Relaxed structures from a DFT study of cyclo[C(C(CH2)(CH3))CHCHC(CH3)CHCH] adsorbed on Ru(10-15)

They can include metastable forms and reference structures, such as a clean host or a free molecule. Learned potentials proposed many of the starting structures, and made any amorphous part.

A slab (C10H12Ru100), relaxed in rev-vdW-DF2 with the first 50 atoms held:
122
Lattice="14.2115 0 0 -6.4626 11.9131 0 0 0 25" pbc="T T F"
Ru 7.378 0.919 6
Ru 6.086 3.301 6
Ru 4.793 5.684 6
Ru 3.501 8.067 6
Ru 2.208 10.449 6
Ru 0.273 0.148 6.134
Ru -1.02 2.53 6.134
Ru -2.312 4.913 6.134
Ru -3.605 7.296 6.134
Ru -4.897 9.678 6.134
Ru 4.793 1.058 6.803
Ru 3.501 3.441 6.803
Ru 2.208 5.824 6.803
Ru 0.916 8.206 6.803
Ru -0.377 10.589 6.803
Ru 11.899 0.287 6.937
Ru 10.607 2.67 6.937
Ru 9.314 5.053 6.937
Ru 8.022 7.435 6.937
Ru 6.729 9.818 6.937
Ru 2.208 1.198 7.607
Ru 0.916 3.581 7.607
Ru -0.377 5.963 7.607
Ru -1.669 8.346 7.607
Ru -2.962 10.729 7.607
Ru 9.314 0.427 7.741
Ru 8.022 2.81 7.741
Ru 6.729 5.192 7.741
Ru 5.437 7.575 7.741
Ru 4.144 9.957 7.741
Ru -0.377 1.338 8.411
Ru -1.669 3.72 8.411
Ru -2.962 6.103 8.411
Ru -4.254 8.485 8.411
Ru -5.547 10.868 8.411
Ru 6.729 0.567 8.544
Ru 5.437 2.949 8.544
Ru 4.144 5.332 8.544
Ru 2.852 7.714 8.544
Ru 1.559 10.097 8.544
Ru 11.25 1.477 9.214
Ru 9.957 3.86 9.214
Ru 8.665 6.242 9.214
Ru 7.372 8.625 9.214
Ru 6.08 11.008 9.214
Ru 4.144 0.706 9.348
Ru 2.852 3.089 9.348
Ru 1.559 5.471 9.348
Ru 0.267 7.854 9.348
Ru -1.026 10.237 9.348
Ru 8.676 1.619 10.012
Ru 7.38 4 10.011
Ru 6.08 6.386 10.004
Ru 4.794 8.774 10.012
Ru 3.507 11.155 10.015
Ru 1.57 0.849 10.122
Ru 0.277 3.233 10.116
Ru -1.014 5.614 10.122
Ru -2.307 7.994 10.125
Ru -3.6 10.382 10.122
Ru 6.079 1.761 10.797
Ru 4.788 4.142 10.797
Ru 3.496 6.521 10.797
Ru 2.204 8.906 10.797
Ru 0.91 11.29 10.797
Ru 13.171 0.977 10.946
Ru 10.594 5.744 10.928
Ru 9.299 8.141 10.922
Ru 11.874 3.368 10.952
Ru 8.006 10.496 10.957
Ru 3.475 1.887 11.649
Ru 2.183 4.271 11.649
Ru 0.896 6.652 11.647
Ru -1.694 11.422 11.649
Ru 10.585 1.122 11.749
Ru 9.296 3.507 11.717
Ru 7.984 5.867 11.702
Ru 6.696 8.273 11.723
Ru -0.405 9.03 11.65
Ru 5.418 10.647 11.743
Ru 0.872 2.024 12.33
Ru -0.393 4.394 12.329
Ru -1.673 6.766 12.316
Ru -2.97 9.196 12.319
Ru -4.295 11.585 12.331
Ru 7.967 1.241 12.474
Ru 6.671 3.623 12.474
Ru 5.378 6.004 12.472
Ru 4.093 8.387 12.473
Ru 2.798 10.771 12.474
Ru 12.599 2.196 13.094
Ru 9.989 6.959 13.087
Ru 7.41 11.762 13.095
Ru 5.485 1.429 13.235
Ru 4.194 3.816 13.236
Ru 11.304 4.593 13.163
Ru 2.899 6.203 13.238
Ru 1.602 8.584 13.234
Ru 8.72 9.345 13.169
Ru 0.315 10.96 13.236
H 7.717 6.142 14.767
H 8.373 4.161 14.88
C 8.454 6.939 14.877
C 7.944 8.288 15.016
C -3.489 7.72 15.054
H 6.865 8.418 15.132
C -4.002 9.085 15.095
C 10.275 5.196 15.227
C 9.821 6.599 15.174
H -2.419 7.588 15.222
H -3.274 9.89 15.235
C -2.558 4.838 15.308
C 8.831 9.367 15.339
H 9.672 3.14 15.505
H -1.79 5.598 15.468
C 9.239 4.147 15.563
H 7.348 10.897 15.707
H 11.889 3.872 15.765
H -5.166 11.465 15.807
C 8.372 10.623 16.023
H 8.861 4.309 16.589
H 8.344 10.481 17.118

A slab (C10H12Ru100), relaxed in rev-vdW-DF2 with the first 50 atoms held:
122
Lattice="14.2115 0 0 -6.4626 11.9131 0 0 0 25" pbc="T T F"
Ru 7.378 0.919 6
Ru 6.086 3.301 6
Ru 4.793 5.684 6
Ru 3.501 8.067 6
Ru 2.208 10.449 6
Ru 0.273 0.148 6.134
Ru -1.02 2.53 6.134
Ru -2.312 4.913 6.134
Ru -3.605 7.296 6.134
Ru -4.897 9.678 6.134
Ru 4.793 1.058 6.803
Ru 3.501 3.441 6.803
Ru 2.208 5.824 6.803
Ru 0.916 8.206 6.803
Ru -0.377 10.589 6.803
Ru 11.899 0.287 6.937
Ru 10.607 2.67 6.937
Ru 9.314 5.053 6.937
Ru 8.022 7.435 6.937
Ru 6.729 9.818 6.937
Ru 2.208 1.198 7.607
Ru 0.916 3.581 7.607
Ru -0.377 5.963 7.607
Ru -1.669 8.346 7.607
Ru -2.962 10.729 7.607
Ru 9.314 0.427 7.741
Ru 8.022 2.81 7.741
Ru 6.729 5.192 7.741
Ru 5.437 7.575 7.741
Ru 4.144 9.957 7.741
Ru -0.377 1.338 8.411
Ru -1.669 3.72 8.411
Ru -2.962 6.103 8.411
Ru -4.254 8.485 8.411
Ru -5.547 10.868 8.411
Ru 6.729 0.567 8.544
Ru 5.437 2.949 8.544
Ru 4.144 5.332 8.544
Ru 2.852 7.714 8.544
Ru 1.559 10.097 8.544
Ru 11.25 1.477 9.214
Ru 9.957 3.86 9.214
Ru 8.665 6.242 9.214
Ru 7.372 8.625 9.214
Ru 6.08 11.008 9.214
Ru 4.144 0.706 9.348
Ru 2.852 3.089 9.348
Ru 1.559 5.471 9.348
Ru 0.267 7.854 9.348
Ru -1.026 10.237 9.348
Ru 8.669 1.621 10.01
Ru 7.38 4.006 10.011
Ru 6.091 6.389 10.015
Ru 4.798 8.768 10.013
Ru 3.497 11.15 10.005
Ru 1.572 0.846 10.119
Ru 0.279 3.232 10.121
Ru -1.017 5.617 10.12
Ru -2.307 7.995 10.12
Ru -3.6 10.382 10.125
Ru 6.082 1.757 10.797
Ru 4.789 4.141 10.797
Ru 3.495 6.525 10.797
Ru 2.201 8.908 10.796
Ru 0.911 11.288 10.798
Ru 13.187 0.978 10.927
Ru 11.883 3.377 10.944
Ru 10.587 5.738 10.947
Ru 9.293 8.125 10.942
Ru 7.998 10.521 10.955
Ru 3.48 1.885 11.647
Ru 2.188 4.272 11.645
Ru 0.891 6.656 11.647
Ru -1.693 11.415 11.648
Ru 10.568 1.125 11.708
Ru 9.294 3.506 11.72
Ru 8.001 5.878 11.742
Ru 6.71 8.268 11.74
Ru -0.406 9.031 11.654
Ru 5.409 10.636 11.72
Ru 0.924 2.032 12.313
Ru -0.387 4.442 12.312
Ru -1.719 6.782 12.341
Ru -3.006 9.16 12.335
Ru -4.272 11.536 12.331
Ru 7.968 1.239 12.474
Ru 6.676 3.622 12.474
Ru 5.382 6.007 12.475
Ru 4.09 8.39 12.473
Ru 2.793 10.771 12.472
Ru 12.606 2.206 13.095
Ru 9.98 6.97 13.093
Ru 8.723 9.33 13.095
Ru 5.482 1.436 13.235
Ru 4.192 3.817 13.237
Ru 11.314 4.598 13.168
Ru 2.899 6.195 13.235
Ru 1.61 8.578 13.236
Ru 0.315 10.966 13.236
Ru 7.415 11.74 13.17
C 11.657 1.317 14.895
H 10.571 1.421 14.897
H 5.017 11.057 14.869
C 5.732 11.883 14.919
C -0.307 2.158 15.068
H 9.862 3.375 15.072
C 0.22 0.802 15.169
C 12.502 2.447 15.21
H 0.414 2.973 15.152
C 10.62 4.158 15.175
C 11.999 3.833 15.315
C 7.076 11.605 15.31
H 1.273 0.685 15.433
H -0.312 4.926 15.435
H 6.849 9.475 15.58
H 10.259 5.062 15.674
H 8.537 10.069 15.742
C -1.288 4.856 15.939
H -1.739 5.856 15.9
C 7.475 10.304 15.945
H -1.102 4.593 16.996
H 7.361 10.355 17.043

A slab (C10H12Ru100), relaxed in rev-vdW-DF2 with the first 50 atoms held:
122
Lattice="14.2115 0 0 -6.4626 11.9131 0 0 0 25" pbc="T T F"
Ru 7.378 0.919 6
Ru 6.086 3.301 6
Ru 4.793 5.684 6
Ru 3.501 8.067 6
Ru 2.208 10.449 6
Ru 0.273 0.148 6.134
Ru -1.02 2.53 6.134
Ru -2.312 4.913 6.134
Ru -3.605 7.296 6.134
Ru -4.897 9.678 6.134
Ru 4.793 1.058 6.803
Ru 3.501 3.441 6.803
Ru 2.208 5.824 6.803
Ru 0.916 8.206 6.803
Ru -0.377 10.589 6.803
Ru 11.899 0.287 6.937
Ru 10.607 2.67 6.937
Ru 9.314 5.053 6.937
Ru 8.022 7.435 6.937
Ru 6.729 9.818 6.937
Ru 2.208 1.198 7.607
Ru 0.916 3.581 7.607
Ru -0.377 5.963 7.607
Ru -1.669 8.346 7.607
Ru -2.962 10.729 7.607
Ru 9.314 0.427 7.741
Ru 8.022 2.81 7.741
Ru 6.729 5.192 7.741
Ru 5.437 7.575 7.741
Ru 4.144 9.957 7.741
Ru -0.377 1.338 8.411
Ru -1.669 3.72 8.411
Ru -2.962 6.103 8.411
Ru -4.254 8.485 8.411
Ru -5.547 10.868 8.411
Ru 6.729 0.567 8.544
Ru 5.437 2.949 8.544
Ru 4.144 5.332 8.544
Ru 2.852 7.714 8.544
Ru 1.559 10.097 8.544
Ru 11.25 1.477 9.214
Ru 9.957 3.86 9.214
Ru 8.665 6.242 9.214
Ru 7.372 8.625 9.214
Ru 6.08 11.008 9.214
Ru 4.144 0.706 9.348
Ru 2.852 3.089 9.348
Ru 1.559 5.471 9.348
Ru 0.267 7.854 9.348
Ru -1.026 10.237 9.348
Ru 8.671 1.625 10.01
Ru 7.384 4.007 10.012
Ru 6.092 6.388 10.012
Ru 4.789 8.767 10.004
Ru 3.498 11.151 9.999
Ru 1.566 0.848 10.122
Ru 0.279 3.226 10.132
Ru -1.012 5.618 10.12
Ru -2.31 7.999 10.119
Ru -3.595 10.379 10.121
Ru 6.077 1.758 10.796
Ru 4.788 4.144 10.797
Ru 3.492 6.522 10.799
Ru 2.203 8.908 10.799
Ru 0.911 11.286 10.799
Ru 13.173 0.999 10.917
Ru 11.87 3.361 10.932
Ru 10.584 5.742 10.941
Ru 9.292 8.129 10.938
Ru 8.025 10.489 10.916
Ru 3.479 1.897 11.647
Ru 0.892 6.654 11.649
Ru -1.687 11.419 11.646
Ru 10.576 1.11 11.73
Ru 9.296 3.498 11.742
Ru 2.187 4.268 11.657
Ru 7.996 5.885 11.741
Ru 6.706 8.263 11.724
Ru -0.407 9.033 11.66
Ru 5.401 10.64 11.726
Ru -0.426 4.436 12.318
Ru -1.714 6.781 12.33
Ru -2.996 9.165 12.328
Ru -4.243 11.55 12.304
Ru 0.874 2.024 12.411
Ru 7.97 1.241 12.473
Ru 6.68 3.625 12.472
Ru 5.387 6.012 12.472
Ru 4.09 8.389 12.474
Ru 2.802 10.773 12.471
Ru 12.563 2.194 13.136
Ru 11.288 4.609 13.089
Ru 9.994 6.958 13.089
Ru 7.342 11.67 13.06
Ru 5.483 1.44 13.235
Ru 4.206 3.819 13.238
Ru 2.904 6.194 13.237
Ru 1.609 8.585 13.236
Ru 8.748 9.363 13.168
Ru 0.315 10.966 13.237
H 2.388 0.858 14.692
C 1.298 0.952 14.71
C 0.756 2.268 14.712
H 1.447 3.107 14.849
C -5.957 11.687 15.033
C -0.652 2.479 15.079
C 12.745 1.311 15.235
H 7.065 9.157 15.228
C 8.159 9.156 15.242
C -5.299 10.363 15.21
H -3.18 10.955 15.203
C 6.835 11.886 15.191
H -0.522 4.63 15.34
H 6.213 11.066 15.555
H 11.744 1.423 15.666
H 8.602 8.285 15.732
C -1 3.755 15.808
H -2.089 3.928 15.828
H -3.502 9.331 15.818
C -3.897 10.356 15.784
H -3.918 10.759 16.814
H -0.654 3.7 16.857

A slab (C10H12Ru100), relaxed in rev-vdW-DF2 with the first 50 atoms held:
122
Lattice="14.2115 0 0 -6.4626 11.9131 0 0 0 25" pbc="T T F"
Ru 7.378 0.919 6
Ru 6.086 3.301 6
Ru 4.793 5.684 6
Ru 3.501 8.067 6
Ru 2.208 10.449 6
Ru 0.273 0.148 6.134
Ru -1.02 2.53 6.134
Ru -2.312 4.913 6.134
Ru -3.605 7.296 6.134
Ru -4.897 9.678 6.134
Ru 4.793 1.058 6.803
Ru 3.501 3.441 6.803
Ru 2.208 5.824 6.803
Ru 0.916 8.206 6.803
Ru -0.377 10.589 6.803
Ru 11.899 0.287 6.937
Ru 10.607 2.67 6.937
Ru 9.314 5.053 6.937
Ru 8.022 7.435 6.937
Ru 6.729 9.818 6.937
Ru 2.208 1.198 7.607
Ru 0.916 3.581 7.607
Ru -0.377 5.963 7.607
Ru -1.669 8.346 7.607
Ru -2.962 10.729 7.607
Ru 9.314 0.427 7.741
Ru 8.022 2.81 7.741
Ru 6.729 5.192 7.741
Ru 5.437 7.575 7.741
Ru 4.144 9.957 7.741
Ru -0.377 1.338 8.411
Ru -1.669 3.72 8.411
Ru -2.962 6.103 8.411
Ru -4.254 8.485 8.411
Ru -5.547 10.868 8.411
Ru 6.729 0.567 8.544
Ru 5.437 2.949 8.544
Ru 4.144 5.332 8.544
Ru 2.852 7.714 8.544
Ru 1.559 10.097 8.544
Ru 11.25 1.477 9.214
Ru 9.957 3.86 9.214
Ru 8.665 6.242 9.214
Ru 7.372 8.625 9.214
Ru 6.08 11.008 9.214
Ru 4.144 0.706 9.348
Ru 2.852 3.089 9.348
Ru 1.559 5.471 9.348
Ru 0.267 7.854 9.348
Ru -1.026 10.237 9.348
Ru 8.671 1.625 10.01
Ru 7.384 4.007 10.012
Ru 6.092 6.389 10.013
Ru 4.789 8.766 10.004
Ru 3.497 11.151 9.999
Ru 1.566 0.849 10.123
Ru 0.279 3.225 10.132
Ru -1.012 5.618 10.12
Ru -2.31 7.999 10.119
Ru -3.595 10.38 10.121
Ru 6.077 1.759 10.797
Ru 4.787 4.144 10.797
Ru 3.491 6.521 10.799
Ru 2.203 8.908 10.799
Ru 0.911 11.286 10.799
Ru 13.174 0.999 10.917
Ru 11.87 3.362 10.931
Ru 10.584 5.742 10.941
Ru 9.291 8.13 10.94
Ru 8.024 10.489 10.916
Ru 3.479 1.897 11.648
Ru 0.892 6.654 11.648
Ru -1.687 11.419 11.645
Ru 10.576 1.11 11.73
Ru 9.296 3.498 11.742
Ru 2.186 4.268 11.657
Ru 7.995 5.885 11.742
Ru 6.707 8.264 11.724
Ru -0.407 9.033 11.66
Ru 5.4 10.639 11.725
Ru -0.426 4.436 12.318
Ru -1.714 6.782 12.329
Ru -2.994 9.165 12.327
Ru -4.244 11.551 12.301
Ru 0.873 2.022 12.418
Ru 7.97 1.241 12.473
Ru 6.68 3.625 12.472
Ru 5.386 6.012 12.473
Ru 4.09 8.389 12.475
Ru 2.802 10.773 12.471
Ru 12.554 2.194 13.133
Ru 11.289 4.611 13.089
Ru 9.993 6.959 13.089
Ru 7.342 11.67 13.06
Ru 5.483 1.44 13.235
Ru 4.206 3.819 13.238
Ru 2.904 6.194 13.237
Ru 1.609 8.585 13.236
Ru 8.755 9.369 13.17
Ru 0.315 10.967 13.237
H 2.373 0.936 14.712
C 1.282 1.005 14.719
C 0.711 2.308 14.729
H 1.383 3.162 14.86
C -5.954 11.721 15.028
C -0.703 2.49 15.088
C 12.717 1.304 15.232
C -5.274 10.408 15.204
H -3.164 11.032 15.156
C 6.835 11.891 15.188
H 7.111 9.173 15.262
C 8.204 9.19 15.257
H -0.618 4.642 15.361
H 6.229 11.06 15.552
H 11.71 1.394 15.652
C -1.086 3.755 15.818
H 12.033 3.906 15.822
H 8.67 8.332 15.75
H -3.451 9.407 15.787
C -3.862 10.425 15.753
H -3.871 10.836 16.78
H -0.756 3.701 16.872
